Relaxed structures: I4/mmm Ca4Sb2O(001) on F-43m AlAs(110)

6 cells of Ca4Sb2O(001) on 6 of AlAs(110), with [010] along [1-1-1]; the film is strained by +4.9% and −1.1% in the plane and −0.7% along its normal. The learned potential PET-MAD placed the film on the substrate, for up to three pairs of terminations. DFT then relaxed up to 6 Å on each side of the interface, with the rest of the substrate held and the rest of the film rigid, and the same atoms of each slab alone.

The interface (54 Al, 54 As, 72 Ca, 18 O and 36 Sb atoms), relaxed in r2SCAN+rVV10:
234
Lattice="8.0146 5.6672 0 -8.0146 11.3344 0 0 0 53.76" pbc="T T F"
As -2.008 4.08 6.955
As 2 4.08 6.955
As -6.015 9.747 6.955
As -2.008 9.747 6.955
As 2 9.747 6.955
As -2.008 15.415 6.955
Al -0.003 5.238 7.635
Al 4.004 5.238 7.635
Al -4.011 10.906 7.635
Al -0.003 10.905 7.635
Al 4.004 10.905 7.635
Al -0.003 16.573 7.635
Al -2.003 2.849 9.077
Al 2.004 2.849 9.077
Al -6.01 8.516 9.077
Al -2.003 8.516 9.077
Al 2.004 8.516 9.077
Al -2.003 14.183 9.077
As -0.001 1.425 9.191
As -4.008 7.093 9.191
As -0.001 7.093 9.191
As 4.007 7.093 9.191
As -4.008 12.76 9.191
As -0.001 12.76 9.191
As -2.003 4.222 11.154
As 2.005 4.222 11.154
Al 0.002 5.652 11.194
Al 4.009 5.652 11.194
As -6.01 9.889 11.154
As -2.003 9.889 11.154
As 2.004 9.889 11.154
Al -4.006 11.32 11.194
Al 0.002 11.32 11.194
Al 4.009 11.32 11.194
As -2.003 15.557 11.154
Al 0.001 16.987 11.194
As 0 1.417 13.177
Al -2.004 2.834 13.177
Al 2.004 2.834 13.177
As -4.007 7.084 13.177
As 0 7.084 13.177
As 4.007 7.084 13.177
Al -6.011 8.501 13.177
Al -2.004 8.501 13.177
Al 2.004 8.501 13.177
As -4.007 12.751 13.177
As 0 12.751 13.177
Al -2.004 14.168 13.177
Al 0 0 15.18
As -2.004 4.25 15.18
As 2.004 4.25 15.18
As 6.011 4.25 15.18
Al -4.007 5.667 15.18
Al 0 5.667 15.18
Al 4.007 5.667 15.18
As -6.011 9.918 15.18
As -2.004 9.918 15.18
As 2.004 9.918 15.18
Al -4.007 11.334 15.18
Al 0 11.334 15.18
As 0 1.417 17.184
Al -2.004 2.834 17.184
Al 2.004 2.834 17.184
As -4.007 7.084 17.184
As 0 7.084 17.184
As 4.007 7.084 17.184
Al -6.011 8.501 17.184
Al -2.004 8.501 17.184
Al 2.004 8.501 17.184
As -4.007 12.751 17.184
As 0 12.751 17.184
Al -2.004 14.168 17.184
As -2.016 4.283 19.142
Al -0.007 11.286 19.123
As 2.021 4.253 19.178
Al 0 5.641 19.169
Al 4.023 5.674 19.183
As -5.988 9.893 19.208
As -2.048 9.899 19.208
As 2.015 9.912 19.165
Al -7.969 11.349 19.183
Al -4.026 11.369 19.239
As -1.976 15.599 19.172
Al -4.02 5.704 19.269
Al -1.944 2.9 21.139
As 4.071 7.179 21.143
Al 1.927 8.418 21.102
As 0.044 12.768 21.081
Al -2.015 14.107 21.116
As 0.09 1.522 21.169
As -0.063 7.029 21.166
Al -5.948 8.501 21.244
Al -2.034 8.453 21.22
Al 2.094 3.051 21.317
As -4.037 12.78 21.301
As -4.033 6.973 21.469
Al -0.033 10.841 22.475
Al -0.013 16.634 22.639
Al 4.224 5.493 22.874
As -1.897 4.106 23.207
As 1.824 9.544 23.243
As -1.927 15.334 23.185
As 2.081 4.486 23.321
Al -0.115 5.783 23.293
As -1.986 9.762 23.288
As -5.975 9.903 23.288
Al -3.915 11.231 23.255
Al 3.925 10.776 23.364
Ca -4.543 8.065 25.243
Ca 2.435 7.084 25.274
Ca -0.198 10.511 25.804
Ca -3.006 14.405 25.834
Sb -0.729 7.135 25.935
Ca -1.504 3.831 26.004
Ca -6.952 11.506 25.965
Sb 5.558 6.347 26.059
Sb -3.657 11.165 26.126
Sb 3.314 10.426 26.152
Sb 0.368 13.807 26.233
Sb 1.671 3.349 26.402
O -0.282 10.503 28.285
Ca 3.693 4.938 28.379
Ca 0.473 5.374 28.43
Ca -2.878 5.915 28.425
Ca 1.082 8.649 28.427
Ca -2.294 9.152 28.38
O -6.997 11.46 28.404
Ca 1.806 12.034 28.413
Ca -1.562 12.469 28.394
O -2.938 14.359 28.4
Ca -0.978 15.747 28.408
Ca -0.257 2.063 28.538
O -1.606 3.955 28.487
Ca 4.393 8.219 28.452
Ca -5.635 9.59 28.458
Ca -4.928 12.96 28.482
O 2.423 6.841 28.665
O -4.216 7.796 28.657
Sb 1.747 3.495 30.649
Sb 5.754 6.329 30.649
Sb -0.925 7.273 30.649
Sb 3.082 10.107 30.649
Sb -3.597 11.052 30.649
Sb 0.411 13.885 30.649
Ca -1.594 3.966 31.057
Ca 2.413 6.8 31.057
Ca -4.265 7.744 31.057
Ca -0.258 10.578 31.057
Ca -6.937 11.522 31.057
Ca -2.93 14.356 31.057
Ca 1.745 3.496 33.821
Ca 5.753 6.329 33.821
Ca -0.926 7.274 33.821
Ca 3.081 10.107 33.821
Ca -3.598 11.052 33.821
Ca 0.409 13.886 33.821
Sb -1.594 3.967 34.229
Sb 2.413 6.801 34.229
Sb -4.266 7.745 34.229
Sb -0.258 10.579 34.229
Sb -6.937 11.523 34.229
Sb -2.93 14.357 34.229
Ca -0.257 2.078 36.473
O 1.746 3.495 36.472
Ca 3.75 4.911 36.473
Ca 0.408 5.383 36.472
Ca -2.929 5.856 36.473
O 5.753 6.329 36.472
O -0.926 7.274 36.472
Ca 4.416 8.217 36.472
Ca 1.079 8.69 36.473
Ca -2.263 9.161 36.472
Ca -5.6 9.634 36.473
O 3.081 10.107 36.472
O -3.598 11.052 36.472
Ca 1.744 11.995 36.472
Ca -1.593 12.468 36.473
Ca -4.935 12.94 36.472
O 0.41 13.885 36.472
Ca -0.927 15.773 36.472
Sb -1.593 3.968 38.717
Sb 2.414 6.801 38.717
Sb -4.265 7.746 38.717
Sb -0.257 10.579 38.717
Sb -6.936 11.524 38.717
Sb -2.929 14.357 38.717
Ca 1.745 3.494 39.124
Ca 5.753 6.327 39.124
Ca -0.926 7.272 39.124
Ca 3.081 10.106 39.124
Ca -3.598 11.05 39.124
Ca 0.41 13.884 39.124
Ca -1.594 3.968 41.888
Ca 2.413 6.802 41.888
Ca -4.266 7.746 41.888
Ca -0.259 10.58 41.888
Ca -6.937 11.524 41.888
Ca -2.93 14.358 41.888
Sb 1.745 3.495 42.296
Sb 5.753 6.328 42.296
Sb -0.926 7.273 42.296
Sb 3.081 10.106 42.296
Sb -3.598 11.051 42.296
Sb 0.41 13.884 42.296
Ca -0.257 2.077 44.531
Ca 3.75 4.911 44.531
Ca 0.414 5.384 44.548
Ca -2.929 5.855 44.531
Ca 4.421 8.218 44.548
Ca 1.079 8.689 44.531
Ca -2.258 9.162 44.548
Ca -5.6 9.633 44.531
Ca 1.75 11.996 44.548
Ca -1.593 12.467 44.531
Ca -4.929 12.94 44.548
Ca -0.922 15.774 44.548
O -1.595 3.965 44.597
O 2.412 6.798 44.597
O -4.266 7.743 44.597
O -0.259 10.576 44.597
O -6.938 11.521 44.597
O -2.931 14.354 44.597
Sb 1.744 3.494 46.8
Sb 5.751 6.327 46.8
Sb -0.928 7.272 46.8
Sb 3.08 10.106 46.8
Sb -3.599 11.05 46.8
Sb 0.408 13.884 46.8
Ca -1.592 3.966 47.03
Ca 2.416 6.799 47.03
Ca -4.263 7.744 47.03
Ca -0.256 10.577 47.03
Ca -6.935 11.522 47.03
Ca -2.928 14.355 47.03

The strained slab of I4/mmm Ca4Sb2O(001) alone (72 Ca, 18 O and 36 Sb atoms), relaxed in r2SCAN+rVV10:
126
Lattice="8.0146 5.6672 0 -8.0146 11.3344 0 0 0 34.56" pbc="T T F"
Ca -1.567 4.091 6.721
Ca 2.44 6.923 6.72
Ca -4.239 7.867 6.72
Ca -0.232 10.701 6.721
Ca -6.911 11.646 6.722
Ca -2.904 14.48 6.719
Sb 5.775 6.453 6.949
Sb 1.77 3.62 6.951
Sb -0.902 7.397 6.95
Sb 3.105 10.231 6.952
Sb -3.575 11.176 6.95
Sb 0.433 14.009 6.95
Ca -0.233 2.201 9.222
O -1.569 4.09 9.153
Ca 3.773 5.034 9.222
Ca 0.437 5.508 9.205
Ca -2.905 5.979 9.222
O 2.438 6.924 9.156
O -4.24 7.869 9.151
Ca 4.443 8.341 9.206
Ca 1.103 8.813 9.222
Ca -2.237 9.284 9.205
Ca -5.577 9.757 9.222
O -0.233 10.703 9.152
O -6.912 11.647 9.152
Ca 1.772 12.119 9.205
Ca -1.569 12.59 9.222
Ca -4.907 13.064 9.205
O -2.903 14.481 9.155
Ca -0.903 15.895 9.204
Sb 1.771 3.621 11.461
Sb 5.778 6.454 11.461
Sb -0.901 7.399 11.461
Sb 3.106 10.232 11.461
Sb -3.573 11.177 11.461
Sb 0.435 14.01 11.461
Ca -1.57 4.091 11.868
Ca 2.438 6.925 11.868
Ca -4.241 7.869 11.868
Ca -0.234 10.703 11.868
Ca -6.913 11.648 11.868
Ca -2.906 14.481 11.868
Ca 1.769 3.621 14.632
Ca 5.777 6.455 14.632
Ca -0.902 7.399 14.632
Ca 3.105 10.233 14.632
Ca -3.574 11.177 14.632
Ca 0.433 14.011 14.632
Sb -1.57 4.092 15.04
Sb 2.437 6.926 15.04
Sb -4.242 7.87 15.04
Sb -0.234 10.704 15.04
Sb -6.913 11.649 15.04
Sb -2.906 14.482 15.04
Ca -0.233 2.203 17.285
O 1.77 3.621 17.283
Ca 3.774 5.037 17.285
Ca 0.432 5.509 17.284
Ca -2.904 5.981 17.285
O 5.777 6.454 17.283
O -0.902 7.399 17.283
Ca 4.44 8.342 17.284
Ca 1.103 8.815 17.285
Ca -2.239 9.287 17.284
Ca -5.576 9.759 17.285
O 3.105 10.232 17.283
O -3.574 11.177 17.283
Ca 1.768 12.12 17.284
Ca -1.569 12.593 17.285
Ca -4.911 13.065 17.284
O 0.434 14.011 17.283
Ca -0.903 15.898 17.284
Sb -1.569 4.093 19.528
Sb 2.439 6.926 19.528
Sb -4.24 7.871 19.528
Sb -0.233 10.705 19.528
Sb -6.912 11.649 19.528
Sb -2.905 14.483 19.528
Ca 1.77 3.619 19.936
Ca 5.777 6.453 19.936
Ca -0.902 7.397 19.936
Ca 3.105 10.231 19.936
Ca -3.574 11.175 19.936
Ca 0.434 14.009 19.936
Ca -1.57 4.093 22.699
Ca 2.437 6.927 22.699
Ca -4.242 7.871 22.699
Ca -0.234 10.705 22.699
Ca -6.913 11.65 22.699
Ca -2.906 14.483 22.699
Sb 1.769 3.62 23.107
Sb 5.777 6.454 23.107
Sb -0.902 7.398 23.107
Sb 3.105 10.232 23.107
Sb -3.574 11.176 23.107
Sb 0.434 14.01 23.107
Ca -0.233 2.202 25.342
Ca 3.774 5.036 25.342
Ca -2.904 5.981 25.342
Ca 1.103 8.814 25.342
Ca -5.576 9.759 25.342
Ca -1.569 12.592 25.342
O -1.571 4.09 25.408
Ca 0.438 5.51 25.359
O 2.436 6.923 25.408
O -4.242 7.868 25.408
Ca 4.445 8.343 25.359
Ca -2.234 9.288 25.359
O -0.235 10.702 25.408
O -6.914 11.646 25.408
Ca 1.774 12.121 25.359
Ca -4.905 13.066 25.359
O -2.907 14.48 25.408
Ca -0.898 15.899 25.359
Sb 1.768 3.619 27.611
Sb 5.775 6.453 27.611
Sb -0.904 7.397 27.611
Sb 3.104 10.231 27.611
Sb -3.575 11.175 27.611
Sb 0.432 14.009 27.611
Ca -1.568 4.091 27.841
Ca 2.44 6.924 27.841
Ca -4.239 7.869 27.841
Ca -0.232 10.703 27.841
Ca -6.911 11.647 27.841
Ca -2.903 14.481 27.841
